Relaxed structures from a DFT study of gaseous Nb(OEt)3; name: triethoxoniobium

They can include metastable forms and fragments. An ion may have rearranged or come apart. Learned potentials proposed many of the starting structures.

The neutral form of Nb(OEt)3 (6 C, 15 H, 1 Nb and 3 O atoms, singlet), relaxed in ωB97X-D3(BJ):
25
pbc="F F F"
Nb -0.073 0.322 -0.484
C -1.012 4.175 -0.736
C -0.745 3.192 -1.864
O -0.443 1.913 -1.365
H -1.247 5.172 -1.14
H -1.863 3.838 -0.124
H -0.128 4.262 -0.085
H -1.627 3.108 -2.523
H 0.102 3.532 -2.484
C 1.097 -3.441 -0.946
C 0.809 -2.405 -2.02
O 0.418 -1.181 -1.449
H 0.201 -3.618 -0.331
H 1.909 -3.096 -0.287
H 1.401 -4.397 -1.402
H 0.001 -2.751 -2.688
H 1.704 -2.229 -2.642
C 0.091 -1.544 2.979
C -0.217 -0.076 2.735
O -0.189 0.225 1.362
H -0.65 -2.182 2.472
H 1.09 -1.797 2.592
H 0.067 -1.771 4.057
H 0.52 0.567 3.247
H -1.216 0.183 3.127

The cation of Nb(OEt)3 (6 C, 15 H, 1 Nb and 3 O atoms, charge +1, doublet), relaxed in ωB97X-D3(BJ):
25
pbc="F F F"
Nb 0.169 0.361 -0.429
C -1.189 4.086 -0.748
C -0.722 3.152 -1.843
O -0.281 1.897 -1.29
H -1.519 5.036 -1.195
H -2.04 3.657 -0.196
H -0.375 4.307 -0.041
H -1.524 2.914 -2.558
H 0.133 3.56 -2.402
C 0.944 -3.506 -1.071
C 0.875 -2.363 -2.061
O 0.594 -1.124 -1.384
H -0.014 -3.632 -0.544
H 1.744 -3.343 -0.332
H 1.162 -4.442 -1.608
H 0.077 -2.504 -2.805
H 1.827 -2.216 -2.594
C 0.125 -1.48 3.076
C -0.096 -0.011 2.788
O 0.027 0.254 1.378
H -0.622 -2.101 2.56
H 1.133 -1.796 2.767
H 0.029 -1.659 4.158
H 0.646 0.629 3.289
H -1.102 0.326 3.084

The anion of Nb(OEt)3 (6 C, 15 H, 1 Nb and 3 O atoms, charge -1, doublet), relaxed in ωB97X-D3(BJ):
25
pbc="F F F"
Nb -0.803 -0.507 -0.162
C 0.479 2.914 -0.98
C 0.27 1.864 -2.069
O -0.224 0.67 -1.569
H 0.883 3.852 -1.403
H -0.477 3.135 -0.478
H 1.177 2.532 -0.218
H -0.429 2.265 -2.834
H 1.234 1.681 -2.589
C 1.49 -2.737 -2.06
C 0.6 -3.1 -0.873
O -0.577 -2.346 -0.853
H 1.785 -1.677 -1.994
H 0.94 -2.874 -3.006
H 2.403 -3.361 -2.087
H 1.181 -2.971 0.064
H 0.336 -4.179 -0.933
C -1.06 1.343 3.098
C -1.511 -0.11 2.963
O -1.346 -0.6 1.679
H 0.002 1.435 2.818
H -1.643 1.986 2.418
H -1.193 1.708 4.132
H -2.579 -0.189 3.258
H -0.938 -0.736 3.68
